Relaxed point defects in Sr2ZnP2 (Ibam)

Each is one defect in a periodic cell, named by the atoms that it adds and removes. Nearby atoms may have rearranged, and its site needn't be the most stable one. Unless it was free, the lattice is the bulk crystal's, which may come from another functional.

One P vacancy (P19Sr20Zn10, charge +3), loosely relaxed in r2SCAN:
49
Lattice="3.2355 -6.2494 9.3004 3.2355 6.2494 9.3004 -9.7065 -6.2494 3.1001" pbc="T T T"
Zn -0.127 -0.165 1.701
Sr -2.092 -1.811 3.197
Zn 0.01 -0.009 4.643
P -8.294 -7.546 6.141
P -4.557 -4.848 6.198
Sr -1.256 -4.489 6.232
Sr -4.468 -1.744 6.221
Sr 2.027 -1.739 6.232
P -1.32 -1.369 6.155
P 1.37 1.371 6.21
Sr -7.64 -4.478 6.383
Zn 0.006 -0.02 7.748
Zn -3.255 -6.253 7.755
P -4.571 -7.641 9.342
P -1.922 -4.859 9.313
Sr -5.201 -4.481 9.327
Sr 1.091 -4.537 9.292
Sr -1.982 -1.757 9.304
P 1.349 -1.416 9.293
P -1.309 1.393 9.287
Sr 1.968 1.764 9.314
P 1.977 4.924 9.294
P -5.059 -1.295 9.362
Zn 0.016 -0.046 10.819
Zn -3.214 -6.243 10.859
P 2.003 -4.822 12.306
Sr -5.278 -7.837 12.396
P -1.931 -7.645 12.426
P -4.6 -4.892 12.421
Sr -1.231 -4.46 12.411
Sr -4.506 -1.896 12.406
Sr 1.991 -1.747 12.381
P -1.409 -1.325 12.387
P 1.354 1.374 12.402
Sr -1.759 1.799 12.388
Zn -3.218 -6.233 13.975
Zn 0.024 -0.037 13.966
Sr 4.337 -1.825 15.417
P -4.58 -7.62 15.515
P -1.889 -4.858 15.495
Sr -5.229 -4.465 15.499
Sr 1.265 -4.498 15.475
Sr -1.986 -1.74 15.455
P 1.325 -1.392 15.508
P 5.217 1.424 15.572
Zn -3.25 -6.264 17.059
Sr -1.196 -4.456 18.41
Sr 1.962 -1.756 18.609
Zn -3.378 -6.411 19.985

One P vacancy (P19Sr20Zn10, charge +1), loosely relaxed in r2SCAN:
49
Lattice="3.2355 -6.2494 9.3004 3.2355 6.2494 9.3004 -9.7065 -6.2494 3.1001" pbc="T T T"
Zn 0.082 0.091 1.35
Sr -1.942 -1.732 3.032
Zn -0.001 -0.016 4.61
P -8.36 -7.578 6.105
P -4.593 -4.869 6.196
Sr -1.255 -4.479 6.205
Sr 1.997 -1.756 6.203
Sr -4.452 -1.748 6.199
P -1.336 -1.377 6.167
P 1.336 1.381 6.192
Sr -7.703 -4.484 6.32
Zn -0.002 -0.026 7.74
Zn -3.258 -6.261 7.751
P -4.596 -7.652 9.326
P -1.95 -4.854 9.314
Sr -5.234 -4.483 9.303
Sr 1.105 -4.511 9.291
Sr -2.027 -1.741 9.295
P 1.346 -1.409 9.301
P -1.334 1.365 9.298
Sr 1.952 1.753 9.313
P 1.834 4.843 9.295
P -5.127 -1.325 9.389
Zn 0.011 -0.062 10.843
Zn -3.243 -6.258 10.861
P 1.957 -4.856 12.305
Sr -5.261 -7.969 12.401
P -1.903 -7.64 12.413
P -4.632 -4.924 12.414
Sr -1.218 -4.497 12.423
Sr -4.493 -1.887 12.402
Sr 2.034 -1.76 12.43
P -1.389 -1.373 12.404
P 1.329 1.375 12.415
Sr -1.834 1.774 12.389
Zn -3.235 -6.25 13.963
Zn 0.017 -0.045 13.974
P -4.571 -7.633 15.505
P -1.893 -4.866 15.502
Sr -5.226 -4.487 15.526
Sr 1.281 -4.484 15.467
Sr -2.021 -1.755 15.473
P 1.354 -1.378 15.521
Sr 4.511 -1.731 15.568
P 5.181 1.4 15.57
Zn -3.238 -6.271 17.083
Sr -1.22 -4.495 18.491
Sr 1.96 -1.78 18.613
Zn -3.16 -6.155 20.334

One P vacancy (P19Sr20Zn10, charge +2, atomic moments summing to 0.3 μB), loosely relaxed in r2SCAN:
49
Lattice="3.2355 -6.2494 9.3004 3.2355 6.2494 9.3004 -9.7065 -6.2494 3.1001" pbc="T T T"
Zn -0.056 -0.072 1.582
Sr -2.028 -1.779 3.133
Zn 0.003 -0.006 4.636
P -8.33 -7.568 6.139
P -4.572 -4.857 6.199
Sr -1.255 -4.486 6.22
Sr -4.468 -1.75 6.214
Sr 2.017 -1.744 6.221
P -1.33 -1.373 6.165
P 1.361 1.377 6.199
Sr -7.668 -4.481 6.328
Zn 0.006 -0.017 7.744
Zn -3.251 -6.254 7.752
P -4.576 -7.644 9.33
P -1.923 -4.855 9.31
Sr -5.215 -4.484 9.311
Sr 1.115 -4.518 9.292
Sr -1.998 -1.748 9.301
P 1.355 -1.406 9.296
P -1.316 1.387 9.289
Sr 1.973 1.753 9.313
P 1.924 4.893 9.293
P -5.094 -1.318 9.367
Zn 0.012 -0.043 10.83
Zn -3.223 -6.245 10.86
P 1.969 -4.84 12.317
Sr -5.25 -7.925 12.397
P -1.903 -7.632 12.421
P -4.607 -4.902 12.415
Sr -1.228 -4.473 12.415
Sr -4.494 -1.867 12.407
Sr 2.007 -1.751 12.398
P -1.391 -1.35 12.393
P 1.34 1.379 12.407
Sr -1.833 1.784 12.389
Zn -3.224 -6.239 13.969
Zn 0.016 -0.032 13.965
P -4.577 -7.625 15.512
P -1.891 -4.86 15.507
Sr -5.23 -4.479 15.505
Sr 1.268 -4.491 15.48
Sr 4.411 -1.791 15.471
Sr -1.999 -1.743 15.465
P 1.341 -1.384 15.508
P 5.188 1.41 15.562
Zn -3.245 -6.266 17.068
Sr -1.205 -4.476 18.478
Sr 1.963 -1.76 18.612
Zn -3.306 -6.32 20.104

One Sr vacancy (P20Sr19Zn10, charge -2), relaxed in r2SCAN:
49
Lattice="3.2355 -6.2494 9.3004 3.2355 6.2494 9.3004 -9.7065 -6.2494 3.1001" pbc="T T T"
Zn 0.012 -0.023 1.564
Sr -5.294 -4.488 3.106
Sr -1.979 -1.785 3.084
Zn 0.032 -0.007 4.676
P -4.554 -4.816 6.132
P -8.338 -7.65 6.241
Sr -7.714 -4.462 6.16
Sr -1.163 -4.427 6.162
Sr -4.52 -1.66 6.18
P -1.4 -1.329 6.159
P 1.405 1.391 6.193
Sr 2.142 -1.697 6.365
Zn -3.157 -6.193 7.666
Zn -0.051 0.051 7.713
P -4.528 -7.605 9.118
P -1.824 -4.812 9.212
Sr -1.251 -7.913 9.293
Sr -5.088 -4.49 9.274
Sr 1.308 -4.424 9.31
Sr -1.959 -1.759 9.277
P -5.079 -1.378 9.332
P 1.203 -1.339 9.277
P -1.366 1.451 9.298
Sr 2.024 1.693 9.298
P 1.889 4.832 9.304
Zn -0.041 0.036 10.854
Zn -3.648 -6.703 11.054
Sr 2.117 -1.726 12.219
P -5.11 -11.187 12.436
P -1.868 -7.684 12.381
P -4.606 -4.916 12.389
P 1.879 -4.874 12.395
Sr -1.435 -4.608 12.395
Sr -4.472 -1.778 12.413
P -1.343 -1.403 12.406
P 1.424 1.383 12.366
Zn -3.707 -6.767 13.675
Zn 0.068 0.004 13.891
P 1.439 -1.33 15.43
Sr -5.082 -4.503 15.482
Sr 1.204 -4.416 15.457
Sr 4.514 -1.761 15.505
Sr -1.97 -1.727 15.479
P 5.165 1.423 15.54
P -1.837 -4.79 15.585
P -4.526 -7.644 15.656
Zn -3.164 -6.192 17.103
Sr -1.235 -4.396 18.689
Zn -3.209 -6.25 20.178

One interstitial P atom (P21Sr20Zn10, charge +1), relaxed in r2SCAN:
51
Lattice="3.2355 -6.2494 9.3004 3.2355 6.2494 9.3004 -9.7065 -6.2494 3.1001" pbc="T T T"
Zn 0.004 0.032 1.536
Sr -2.038 -1.68 3.043
Sr -5.45 -4.517 3.293
Zn -0.017 -0.013 4.656
P -8.384 -7.602 6.201
P -4.582 -4.86 6.219
Sr -1.251 -4.461 6.24
Sr 2.02 -1.755 6.192
Sr -4.489 -1.721 6.187
P -1.384 -1.352 6.215
P 1.335 1.394 6.185
Sr -7.753 -4.465 6.253
Zn 0.02 -0.019 7.726
Zn -3.233 -6.26 7.754
Sr 2.183 1.735 9.125
P 1.946 4.912 9.228
Sr -1.197 -7.943 9.344
P -4.566 -7.618 9.296
P -1.869 -4.869 9.293
Sr -5.202 -4.464 9.256
Sr 1.253 -4.48 9.276
Sr -2.056 -1.825 9.252
P 1.38 -1.375 9.279
P -5.104 -1.338 9.285
P -1.339 1.277 9.368
Zn -3.237 -6.235 10.854
Zn -0.016 -0.293 10.854
P -0.024 2.315 10.862
P 1.325 1.295 12.326
P -5.199 -11.047 12.399
Sr -5.194 -7.972 12.416
P 1.863 -4.869 12.407
P -4.53 -4.815 12.388
Sr -1.257 -4.482 12.419
Sr 2.05 -1.821 12.441
Sr -4.523 -1.728 12.383
P -1.396 -1.382 12.429
P -1.947 -7.576 12.472
Zn -3.231 -6.197 13.98
Zn -0.03 -0.021 13.97
P -4.601 -7.601 15.513
P -1.878 -4.815 15.542
Sr 1.231 -4.463 15.456
Sr -5.193 -4.435 15.481
Sr -2.032 -1.746 15.506
Sr 4.484 -1.718 15.506
P 1.374 -1.34 15.485
P 5.097 1.423 15.456
Zn -3.236 -6.23 17.048
Sr -1.282 -4.442 18.624
Zn -3.25 -6.203 20.115

One interstitial P atom (P21Sr20Zn10, charge +3), relaxed in r2SCAN:
51
Lattice="3.2355 -6.2494 9.3004 3.2355 6.2494 9.3004 -9.7065 -6.2494 3.1001" pbc="T T T"
Zn -0.006 0.008 1.561
Sr -2.05 -1.623 3.1
Sr -5.494 -4.585 3.298
Zn -0.013 -0.004 4.686
P -8.374 -7.582 6.231
P -4.556 -4.86 6.171
Sr 2.034 -1.77 6.193
Sr -4.48 -1.724 6.206
P 1.312 1.394 6.229
Sr -7.768 -4.453 6.265
Sr -1.248 -4.445 6.253
P -1.381 -1.32 6.257
Zn -3.23 -6.254 7.72
Zn 0.055 -0.059 7.734
Sr 2.237 1.664 9.104
Sr -5.192 -4.455 9.238
P 1.961 4.872 9.249
Sr -1.187 -7.886 9.295
P -4.581 -7.596 9.259
P -1.881 -4.875 9.28
Sr 1.252 -4.486 9.283
Sr -2.055 -1.843 9.266
P 1.392 -1.38 9.295
P -5.1 -1.311 9.285
P -1.264 1.349 9.447
Zn -3.241 -6.25 10.82
Zn -0.013 -0.317 10.858
P -0.006 2.43 10.868
P 1.257 1.353 12.276
P -5.233 -11.073 12.4
Sr -5.191 -7.986 12.408
P -1.97 -7.615 12.442
P 1.873 -4.878 12.416
P -4.484 -4.835 12.384
Sr -1.265 -4.491 12.407
Sr 2.047 -1.842 12.43
Sr -4.53 -1.745 12.396
P -1.408 -1.392 12.418
Zn -3.231 -6.213 13.994
Zn -0.064 -0.065 13.967
Sr 1.23 -4.445 15.436
P 1.371 -1.315 15.448
P -4.617 -7.569 15.51
P -1.879 -4.83 15.529
Sr -5.2 -4.43 15.484
Sr -2.046 -1.764 15.51
Sr 4.474 -1.723 15.49
P 5.092 1.406 15.472
Zn -3.243 -6.214 17.05
Sr -1.274 -4.43 18.617
Zn -3.244 -6.211 20.105

One interstitial P atom (P21Sr20Zn10, charge -1), loosely relaxed in r2SCAN:
51
Lattice="3.2355 -6.2494 9.3004 3.2355 6.2494 9.3004 -9.7065 -6.2494 3.1001" pbc="T T T"
Zn 0.099 0.047 1.702
Sr -5.095 -4.418 3.131
Sr -1.95 -1.737 3.12
P -7.972 -4.862 3.618
Zn 0.095 -0.09 4.755
P -4.542 -4.861 6.205
Sr -1.342 -4.468 6.191
Sr -4.486 -1.748 6.232
P -1.365 -1.385 6.248
P -8.318 -7.68 6.319
P 1.417 1.339 6.279
Sr -7.609 -4.469 6.438
Sr 2.115 -2.002 6.382
Zn -3.233 -6.248 7.757
Zn 0.058 -0.042 7.76
P -4.498 -7.621 9.27
P -1.903 -4.845 9.318
Sr -5.169 -4.492 9.346
Sr -1.945 -1.769 9.325
P -5.078 -1.365 9.274
P -1.251 1.419 9.284
Sr 2.005 1.771 9.323
P 1.988 4.914 9.326
Sr 1.147 -4.572 9.385
P 1.337 -1.374 9.381
Zn -3.203 -6.255 10.868
Zn 0.008 0.018 10.87
P -5.991 -10.501 11.255
Sr -5.186 -8.009 12.439
P -1.822 -7.587 12.409
P -4.562 -4.849 12.404
Sr -1.252 -4.466 12.443
Sr 2.002 -1.778 12.371
Sr -4.519 -1.675 12.39
P -1.339 -1.395 12.406
P 1.335 1.394 12.411
P 1.888 -4.885 12.489
Zn -3.226 -6.242 13.957
Zn 0.009 -0.063 13.951
P 4.747 1.222 15.28
Sr 4.341 -1.823 15.389
P -4.55 -7.658 15.503
P -1.894 -4.864 15.49
Sr -5.284 -4.5 15.452
Sr 1.289 -4.522 15.465
Sr -2.004 -1.752 15.524
P 1.302 -1.439 15.51
Zn -3.296 -6.223 17.059
Sr -1.001 -4.543 18.399
Sr 2.027 -1.737 18.604
Zn -3.431 -6.32 19.887

One interstitial P atom (P21Sr20Zn10, charge +2, atomic moments summing to 0.5 μB), relaxed in r2SCAN:
51
Lattice="3.2355 -6.2494 9.3004 3.2355 6.2494 9.3004 -9.7065 -6.2494 3.1001" pbc="T T T"
Zn -0.004 0.016 1.55
Sr -2.047 -1.646 3.073
Sr -5.474 -4.547 3.299
Zn -0.013 -0.009 4.668
P -8.378 -7.594 6.215
P -4.566 -4.857 6.193
Sr 2.033 -1.759 6.186
Sr -4.486 -1.723 6.195
P -1.377 -1.336 6.24
P 1.318 1.399 6.209
Sr -7.76 -4.458 6.26
Sr -1.251 -4.453 6.256
Zn -3.233 -6.257 7.737
Zn 0.042 -0.038 7.734
Sr 2.221 1.701 9.105
Sr -5.199 -4.459 9.244
P 1.949 4.891 9.243
Sr -1.196 -7.907 9.318
P -4.573 -7.606 9.281
P -1.877 -4.87 9.286
Sr 1.248 -4.485 9.283
Sr -2.056 -1.842 9.26
P 1.39 -1.376 9.287
P -5.099 -1.323 9.285
P -1.304 1.312 9.41
Zn -3.24 -6.238 10.839
Zn -0.012 -0.307 10.854
P -0.007 2.367 10.855
P 1.29 1.325 12.299
P -5.218 -11.06 12.402
Sr -5.188 -7.982 12.412
P 1.868 -4.873 12.411
P -4.503 -4.821 12.389
Sr -1.259 -4.489 12.41
Sr 2.048 -1.839 12.435
Sr -4.53 -1.739 12.39
P -1.402 -1.386 12.421
P -1.956 -7.597 12.453
Zn -3.23 -6.209 13.986
Zn -0.052 -0.041 13.967
Sr 1.234 -4.453 15.44
P -4.615 -7.583 15.514
P -1.876 -4.826 15.534
Sr -5.187 -4.429 15.482
Sr -2.041 -1.756 15.517
Sr 4.478 -1.722 15.501
P 1.368 -1.326 15.461
P 5.092 1.412 15.467
Zn -3.241 -6.225 17.049
Sr -1.292 -4.431 18.619
Zn -3.248 -6.211 20.114

One interstitial Sr atom (P20Sr21Zn10, charge +2), loosely relaxed in r2SCAN:
51
Lattice="3.2355 -6.2494 9.3004 3.2355 6.2494 9.3004 -9.7065 -6.2494 3.1001" pbc="T T T"
Zn -0.035 0.02 1.551
Sr -5.267 -4.488 3.088
Sr -1.711 -2.071 3.328
Zn 0.016 0.046 4.66
P -8.387 -7.613 6.199
P -4.59 -4.852 6.198
Sr -1.208 -4.575 6.243
Sr -7.691 -4.477 6.188
Sr -4.456 -1.781 6.22
Sr 1.988 -1.719 6.156
P -1.309 -1.424 6.215
P 1.311 1.404 6.2
Zn -3.291 -6.205 7.738
Zn -0.003 -0.001 7.745
Sr 1.507 -4.172 9.055
P -4.593 -7.625 9.294
P -1.918 -4.82 9.289
Sr -5.291 -4.47 9.307
Sr -2.036 -1.756 9.296
P -5.153 -1.392 9.3
P 1.397 -1.276 9.301
P -1.426 1.273 9.281
Sr 1.995 1.76 9.311
P 1.883 4.824 9.287
Sr -0.021 -6.267 10.823
Zn -3.234 -6.229 10.837
Zn -0.019 0.001 10.848
P -5.177 -11.094 12.392
Sr -5.209 -7.966 12.391
P -1.915 -7.661 12.406
P -4.572 -4.861 12.403
P 1.86 -4.846 12.399
Sr 1.993 -1.754 12.404
Sr -4.536 -1.725 12.402
P -1.428 -1.285 12.395
P 1.377 1.29 12.409
Sr -1.547 -4.187 12.637
Zn -0.033 0.007 13.947
Zn -3.248 -6.296 13.985
Sr 1.165 -4.576 15.446
P -4.593 -7.655 15.496
P -1.936 -4.871 15.526
Sr -5.19 -4.52 15.488
Sr 4.408 -1.77 15.481
Sr -2.029 -1.714 15.533
P 1.267 -1.418 15.478
P 5.124 1.373 15.471
Zn -3.259 -6.31 17.047
Sr 1.667 -2.08 18.356
Sr -1.337 -4.525 18.612
Zn -3.272 -6.293 20.119

One interstitial Zn atom (P20Sr20Zn11, charge +2), loosely relaxed in r2SCAN:
51
Lattice="3.2355 -6.2494 9.3004 3.2355 6.2494 9.3004 -9.7065 -6.2494 3.1001" pbc="T T T"
Zn -0.045 0.029 1.561
Sr -5.211 -4.45 3.09
Sr -1.819 -2.026 3.239
Zn -0.056 0.013 4.593
Sr 1.962 -1.739 6.145
P 1.25 1.413 6.127
P -8.371 -7.607 6.179
Sr -1.168 -4.553 6.222
Sr -7.622 -4.513 6.184
Sr -4.436 -1.754 6.225
P -1.318 -1.416 6.209
P -4.481 -4.84 6.274
Zn -0.013 0.001 7.738
Zn -3.178 -6.242 7.801
Sr 1.41 -4.219 9.139
P -4.563 -7.616 9.315
Sr -5.317 -4.512 9.309
Sr -2.023 -1.789 9.302
P 1.405 -1.262 9.28
P -1.419 1.269 9.297
Sr 1.979 1.799 9.311
P -1.619 -4.941 9.412
P -5.205 -1.423 9.386
P 1.652 4.938 9.416
Zn 0.002 -6.254 10.841
Zn -3.18 -6.221 10.829
Zn 0.001 -0.001 10.848
P -1.643 -7.551 12.283
P 1.629 -4.943 12.288
P -5.159 -11.083 12.428
Sr -5.229 -7.945 12.363
P -4.544 -4.843 12.363
Sr 2.031 -1.783 12.396
Sr -4.464 -1.697 12.428
P -1.395 -1.267 12.419
P 1.421 1.277 12.398
Sr -1.399 -4.223 12.558
Zn -3.163 -6.26 13.899
Zn 0.023 0.005 13.961
P -4.492 -7.682 15.41
P -1.908 -4.883 15.524
Sr 1.178 -4.551 15.477
Sr -5.149 -4.52 15.465
Sr -1.96 -1.737 15.547
Sr 4.438 -1.747 15.469
P 1.322 -1.413 15.489
P 5.152 1.359 15.472
Zn -3.23 -6.307 17.046
Sr 1.825 -2.033 18.454
Sr -1.319 -4.524 18.637
Zn -3.306 -6.261 20.201

P in place of one Sr atom (P21Sr19Zn10, charge +1), relaxed in r2SCAN:
50
Lattice="3.2355 -6.2494 9.3004 3.2355 6.2494 9.3004 -9.7065 -6.2494 3.1001" pbc="T T T"
Zn 0.02 -0.03 1.585
Sr -1.936 -1.822 3.107
Sr -5.285 -4.483 3.152
Zn -0.014 0.024 4.648
Sr -1.122 -4.431 6.121
Sr 1.942 -1.834 6.091
Sr -4.532 -1.581 6.14
P -8.356 -7.699 6.2
P -4.531 -4.842 6.167
Sr -7.73 -4.499 6.178
P 1.316 1.42 6.177
P -1.303 -1.374 6.26
Zn -3.09 -5.983 7.72
Zn 0.094 0.006 7.736
P 1.877 -1.257 9.13
Sr -5.307 -4.406 9.196
Sr 1.353 -4.419 9.327
Sr -2.093 -1.692 9.28
P -5.101 -1.345 9.339
P -1.263 1.358 9.327
Sr 1.913 1.891 9.293
P 1.892 4.902 9.314
P -1.84 -4.796 9.374
P -4.843 -7.496 9.662
Zn -3.141 -6.211 10.852
Zn -0.019 0.123 10.95
P -5.674 -7.114 11.787
P -4.855 -5.012 12.192
P -1.862 -7.691 12.349
Sr 2.15 -1.782 12.296
P -1.21 -1.463 12.321
P 1.852 -4.901 12.411
Sr -4.505 -1.781 12.388
P 1.471 1.311 12.406
P -5.076 -11.204 12.467
Sr -1.26 -4.61 12.618
Zn -3.991 -7.747 13.389
Zn 0.077 -0.023 13.926
Sr -4.988 -4.625 15.351
Sr -1.951 -1.686 15.516
Sr 4.488 -1.722 15.498
P 5.139 1.362 15.518
P -4.498 -7.705 15.646
Sr 1.277 -4.441 15.552
P 1.291 -1.336 15.636
P -1.787 -4.699 15.697
Zn -3.123 -6.172 17.104
Sr 2.099 -1.699 18.606
Sr -1.228 -4.367 18.763
Zn -3.214 -6.23 20.169

P in place of one Sr atom (P21Sr19Zn10, charge -1), loosely relaxed in r2SCAN:
50
Lattice="3.2355 -6.2494 9.3004 3.2355 6.2494 9.3004 -9.7065 -6.2494 3.1001" pbc="T T T"
Zn -0.01 0.09 1.62
Sr -5.26 -4.516 3.127
Sr -1.991 -1.767 3.081
Zn 0.051 0 4.661
P -4.512 -4.761 6.086
Sr -1.093 -4.375 6.136
Sr -4.558 -1.576 6.127
P -8.3 -7.573 6.162
P -1.349 -1.314 6.16
P 1.475 1.392 6.186
Sr -7.622 -4.44 6.283
Zn -3.091 -6.106 7.586
Zn 0.023 0.056 7.592
P -4.421 -7.539 8.979
P -1.815 -4.716 9.159
Sr -1.305 -7.826 9.33
Sr -4.987 -4.462 9.278
Sr 1.135 -4.492 9.349
Sr -1.965 -1.691 9.283
P 1.529 -1.453 9.31
P -1.147 1.348 9.299
Sr 1.975 1.764 9.304
P 1.948 4.927 9.329
Sr -7.428 -7.935 9.429
P -5.004 -1.268 9.456
Zn 0.068 -0.002 10.97
Zn -3.977 -6.951 11.138
P -6.001 -8.547 12.301
Sr 2.282 -1.776 12.299
P -1.996 -7.758 12.368
P -4.702 -4.97 12.392
P 1.828 -4.88 12.427
Sr -1.587 -4.705 12.423
Sr -4.574 -1.881 12.433
P -1.366 -1.385 12.374
P 1.498 1.379 12.378
P -5.307 -10.757 12.484
Zn -4.223 -7.222 13.577
Zn 0.137 -0.007 13.884
Sr 1.231 -4.374 15.405
Sr -1.926 -1.695 15.409
P 1.497 -1.308 15.419
Sr -4.969 -4.539 15.466
P 5.217 1.477 15.545
Sr 4.55 -1.722 15.589
P -1.766 -4.725 15.653
P -4.43 -7.641 15.819
Zn -3.083 -6.142 17.176
Sr -1.159 -4.304 18.658
Zn -3.191 -6.098 20.2

P in place of one Sr atom (P21Sr19Zn10, charge -3), relaxed in r2SCAN:
50
Lattice="3.2355 -6.2494 9.3004 3.2355 6.2494 9.3004 -9.7065 -6.2494 3.1001" pbc="T T T"
Zn 0.02 -0.014 1.624
Sr -5.196 -4.432 3.13
Sr -1.997 -1.746 3.102
Zn 0.078 -0.013 4.703
P -4.532 -4.75 6.1
Sr -1.086 -4.334 6.124
P -1.436 -1.256 6.137
P -8.328 -7.655 6.232
Sr -7.71 -4.393 6.2
Sr -4.552 -1.558 6.166
P 1.448 1.412 6.192
Zn -3.08 -6.08 7.592
Zn -0.103 0.138 7.676
P -4.451 -7.506 8.987
P -1.748 -4.689 9.134
Sr -1.282 -7.78 9.329
Sr -4.982 -4.488 9.312
Sr 1.345 -4.315 9.343
Sr -1.965 -1.679 9.271
P 1.079 -1.208 9.269
P -1.368 1.583 9.286
Sr 1.964 1.747 9.295
P 1.923 4.906 9.324
P -5.034 -1.347 9.384
Sr -7.415 -7.886 9.656
Zn -0.077 0.097 10.875
Zn -4.006 -7.126 11.193
Sr 2.237 -1.702 12.066
P -5.611 -9.085 12.402
P -1.857 -7.684 12.384
P -4.709 -5.02 12.376
P 1.946 -4.84 12.388
Sr -1.623 -4.68 12.399
Sr -4.536 -1.845 12.42
P -1.357 -1.395 12.399
P 1.459 1.413 12.362
P -4.946 -11.218 12.456
Zn -4.119 -7.453 13.58
Zn 0.131 -0.009 13.865
Sr -4.966 -4.55 15.408
Sr 1.198 -4.329 15.401
Sr -1.981 -1.655 15.446
P 1.514 -1.258 15.402
P -1.786 -4.696 15.644
Sr 4.536 -1.756 15.565
P 5.243 1.505 15.589
P -4.469 -7.583 15.829
Zn -3.085 -6.102 17.185
Sr -1.201 -4.245 18.738
Zn -3.199 -6.208 20.159

P in place of one Sr atom (P21Sr19Zn10, charge -2, atomic moments summing to 0.5 μB), loosely relaxed in r2SCAN:
50
Lattice="3.2355 -6.2494 9.3004 3.2355 6.2494 9.3004 -9.7065 -6.2494 3.1001" pbc="T T T"
Zn -0.002 0.008 1.646
Sr -5.198 -4.453 3.135
Sr -2.003 -1.752 3.103
Zn 0.074 -0.022 4.705
P -4.535 -4.75 6.105
Sr -1.075 -4.336 6.134
P -1.426 -1.268 6.149
P -8.325 -7.635 6.219
Sr -7.684 -4.418 6.248
Sr -4.562 -1.562 6.154
P 1.455 1.398 6.201
Zn -3.074 -6.074 7.587
Zn -0.062 0.099 7.654
P -4.418 -7.508 8.985
P -1.755 -4.699 9.145
Sr -1.265 -7.79 9.312
Sr -4.981 -4.471 9.296
Sr 1.274 -4.37 9.336
Sr -1.988 -1.686 9.271
P 1.135 -1.266 9.298
P -1.299 1.508 9.29
Sr 1.956 1.761 9.307
P 1.943 4.916 9.331
P -5.039 -1.335 9.396
Sr -7.393 -7.91 9.616
Zn -0.038 0.066 10.911
Zn -3.908 -7.004 11.15
Sr 2.234 -1.709 12.165
P -5.651 -8.989 12.271
P -1.891 -7.704 12.371
P -4.719 -5.029 12.381
P 1.915 -4.839 12.403
Sr -1.601 -4.673 12.414
Sr -4.554 -1.858 12.421
P -1.391 -1.363 12.399
P 1.457 1.408 12.377
P -5.042 -11.108 12.467
Zn -4.207 -7.395 13.549
Zn 0.124 0.001 13.888
Sr -4.964 -4.548 15.424
Sr 1.211 -4.347 15.405
Sr -1.965 -1.665 15.441
P 1.51 -1.27 15.404
P -1.783 -4.701 15.644
Sr 4.541 -1.745 15.566
P 5.242 1.494 15.575
P -4.469 -7.605 15.811
Zn -3.088 -6.115 17.172
Sr -1.194 -4.265 18.702
Zn -3.197 -6.189 20.161

P in place of one Zn atom (P21Sr20Zn9, charge +3), relaxed in r2SCAN:
50
Lattice="3.2355 -6.2494 9.3004 3.2355 6.2494 9.3004 -9.7065 -6.2494 3.1001" pbc="T T T"
P 0.007 -0.002 1.546
Sr -5.205 -4.513 3.122
Sr -2.069 -1.833 3.205
Zn 0.002 0.016 4.737
P -8.526 -7.493 6.032
P -4.579 -4.893 6.199
Sr -1.252 -4.502 6.199
Sr -4.467 -1.761 6.219
P -1.32 -1.374 6.192
P 1.334 1.409 6.213
Sr -7.626 -4.408 6.31
Sr 2.033 -1.735 6.29
Zn -3.233 -6.263 7.752
Zn 0.007 0.011 7.782
Sr 1.161 -4.411 9.188
Sr -1.277 -8.012 9.348
P -4.581 -7.658 9.31
P -1.889 -4.883 9.3
Sr -5.215 -4.499 9.3
Sr -1.994 -1.758 9.275
P -5.142 -1.371 9.302
P 1.374 -1.358 9.295
P -1.346 1.392 9.312
Sr 2.026 1.742 9.339
P 2.067 4.99 9.466
Zn -0.003 0.003 10.843
Zn -3.252 -6.258 10.852
P 2.062 -4.989 12.221
Sr -4.39 -1.837 12.29
Sr -5.227 -7.986 12.428
P -1.91 -7.645 12.413
P -4.581 -4.879 12.4
Sr -1.256 -4.514 12.377
Sr 2 -1.738 12.367
P -1.313 -1.406 12.383
P 1.346 1.38 12.398
P -5.292 -11.234 12.573
Zn 0.026 -0.012 13.945
Zn -3.227 -6.245 13.956
Sr 4.44 -1.728 15.405
P -4.602 -7.611 15.499
P -1.887 -4.848 15.485
Sr -5.256 -4.504 15.461
Sr -1.95 -1.758 15.451
P 1.354 -1.401 15.491
P 5.141 1.398 15.484
Sr 1.239 -4.478 15.593
Zn -3.233 -6.24 17.01
Sr -1.238 -4.484 18.512
Zn -3.236 -6.242 20.06

P in place of one Zn atom (P21Sr20Zn9, charge +1), loosely relaxed in r2SCAN:
50
Lattice="3.2355 -6.2494 9.3004 3.2355 6.2494 9.3004 -9.7065 -6.2494 3.1001" pbc="T T T"
P 0.007 -0.002 1.549
Sr -5.232 -4.496 3.11
Sr -2.018 -1.786 3.116
Zn 0.009 0.005 4.691
P -8.381 -7.618 6.187
P -4.587 -4.878 6.2
Sr -1.244 -4.502 6.201
Sr -4.479 -1.772 6.21
Sr 2.029 -1.75 6.237
P -1.341 -1.374 6.189
P 1.345 1.401 6.198
Sr -7.668 -4.458 6.256
Zn -3.232 -6.246 7.753
Zn 0.011 0.004 7.757
Sr 1.2 -4.46 9.243
P -4.569 -7.64 9.302
P -1.88 -4.865 9.299
Sr -5.221 -4.498 9.304
Sr -1.978 -1.773 9.283
P -5.118 -1.369 9.305
P 1.362 -1.369 9.3
P -1.348 1.377 9.302
Sr 2.007 1.756 9.328
P 1.935 4.872 9.31
Zn -3.23 -6.259 10.845
Zn 0 0.002 10.852
P -5.19 -11.135 12.433
Sr -5.226 -7.998 12.403
P -1.881 -7.635 12.411
P -4.576 -4.872 12.391
P 1.953 -4.884 12.364
Sr -1.232 -4.501 12.389
Sr -4.445 -1.799 12.376
Sr 1.995 -1.753 12.395
P -1.347 -1.392 12.386
P 1.344 1.39 12.408
Zn 0.003 -0.01 13.95
Zn -3.23 -6.248 13.951
P -4.591 -7.625 15.498
P -1.886 -4.864 15.497
Sr -5.231 -4.484 15.474
Sr 1.247 -4.462 15.527
Sr -1.992 -1.751 15.492
Sr 4.444 -1.742 15.452
P 1.34 -1.38 15.5
P 5.125 1.386 15.497
Zn -3.238 -6.245 17.036
Sr -1.247 -4.468 18.57
Sr 2.007 -1.749 18.603
Zn -3.243 -6.253 20.103
